Relaxed crystal structures

Ca2Au2Bi (Cmmm), relaxed in PBE:
{"group": "Cmmm", "cell": {"a": 4.674, "b": 15.196, "c": 3.659}, "sites": [["Ca", "4j", 0, 0.3688, 0.5], ["Au", "4i", 0, 0.1998, 0], ["Bi", "2a", 0, 0, 0]]}

Ca2Au2Bi (Cmmm), relaxed in r2SCAN:
{"group": "Cmmm", "cell": {"a": 4.641, "b": 15.047, "c": 3.627}, "sites": [["Ca", "4j", 0, 0.3693, 0.5], ["Au", "4i", 0, 0.2003, 0], ["Bi", "2a", 0, 0, 0]]}

SrCaAu2Bi (Amm2), relaxed in r2SCAN:
{"group": "Amm2", "cell": {"a": 3.787, "b": 4.676, "c": 15.237}, "sites": [["Ca", "2b", 0.5, 0, 0.378], ["Sr", "2b", 0.5, 0, 0.6353], ["Au", "2a", 0, 0, 0.2148], ["Au", "2a", 0, 0, 0.8116], ["Bi", "2a", 0, 0, 0.0054]]}

Ca3Au5 (P-62m), relaxed in PBE:
{"group": "P-62m", "cell": {"a": 7.335, "c": 4.026}, "sites": [["Ca", "3f", 0.6245, 0, 0], ["Au", "3g", 0.2327, 0, 0.5], ["Au", "2d", "1/3", "2/3", 0.5]]}

Ca3PtAu4 (P-6), relaxed in r2SCAN:
{"group": "P-6", "cell": {"a": 7.226, "c": 3.913}, "sites": [["Ca", "3j", 0.61, 0.9893, 0], ["Au", "3k", 0.2317, 0.9989, 0.5], ["Pt", "1d", "1/3", "2/3", 0.5], ["Au", "1f", "2/3", "1/3", 0.5]]}

Ca2Au2PbBi (P3m1), relaxed in r2SCAN:
{"group": "P3m1", "cell": {"a": 4.79, "c": 7.863}, "sites": [["Ca", "1a", 0, 0, 0], ["Ca", "1a", 0, 0, 0.4951], ["Au", "1b", "1/3", "2/3", 0.3084], ["Bi", "1b", "1/3", "2/3", 0.7169], ["Au", "1c", "2/3", "1/3", 0.8401], ["Pb", "1c", "2/3", "1/3", 0.2215]]}

Ba2CaAu2 (Immm), relaxed in PBE:
{"group": "Immm", "cell": {"a": 10.678, "b": 7.372, "c": 4.505}, "sites": [["Ca", "2a", 0, 0, 0], ["Ba", "4f", 0.1914, 0.5, 0], ["Au", "4h", 0, 0.2849, 0.5]]}

BaCa2Au5 (Cmmm), relaxed in r2SCAN:
{"group": "Cmmm", "cell": {"a": 7.174, "b": 13.799, "c": 4.08}, "sites": [["Ba", "2a", 0, 0, 0], ["Ca", "4i", 0, 0.3143, 0], ["Au", "2c", 0.5, 0, 0.5], ["Au", "8q", 0.1981, 0.153, 0.5]]}

SrCa2Au5 (Amm2), relaxed in r2SCAN:
{"group": "Amm2", "cell": {"a": 4.053, "b": 12.907, "c": 7.267}, "sites": [["Sr", "2a", 0, 0, 0.625], ["Ca", "4d", 0, 0.3145, 0.6862], ["Au", "2b", 0.5, 0, 0.2339], ["Au", "4e", 0.5, 0.1181, 0.8888], ["Au", "4e", 0.5, 0.3286, 0.9975]]}

BaCa2Au4 (Immm), relaxed in PBE:
{"group": "Immm", "cell": {"a": 4.16, "b": 20.017, "c": 4.593}, "sites": [["Ba", "2c", 0.5, 0.5, 0], ["Ca", "4g", 0, 0.1879, 0], ["Au", "4g", 0, 0.3403, 0], ["Au", "4h", 0, 0.4277, 0.5]]}

BaCa2PtAu3 (Imm2), relaxed in PBE:
{"group": "Imm2", "cell": {"a": 4.079, "b": 4.582, "c": 19.785}, "sites": [["Ba", "2b", 0, 0.5, 0], ["Ca", "2a", 0, 0, 0.201], ["Ca", "2a", 0, 0, 0.8187], ["Pt", "2a", 0, 0, 0.3484], ["Au", "2a", 0, 0, 0.6651], ["Au", "2b", 0, 0.5, 0.433], ["Au", "2b", 0, 0.5, 0.5783]]}

BaCa2Au4Bi (Pmmm), relaxed in r2SCAN:
{"group": "Pmmm", "cell": {"a": 3.835, "b": 4.676, "c": 11.845}, "sites": [["Ba", "1b", 0.5, 0, 0], ["Ca", "2t", 0.5, 0.5, 0.3343], ["Au", "2r", 0, 0.5, 0.1221], ["Au", "2q", 0, 0, 0.2501], ["Bi", "1c", 0, 0, 0.5]]}

BaCa2PtAu3 (Imm2), relaxed in r2SCAN:
{"group": "Imm2", "cell": {"a": 4.068, "b": 4.557, "c": 19.537}, "sites": [["Ba", "2b", 0, 0.5, 0], ["Ca", "2a", 0, 0, 0.1963], ["Ca", "2a", 0, 0, 0.8246], ["Au", "2a", 0, 0, 0.3507], ["Au", "2a", 0, 0, 0.6674], ["Pt", "2b", 0, 0.5, 0.4355], ["Au", "2b", 0, 0.5, 0.5772]]}
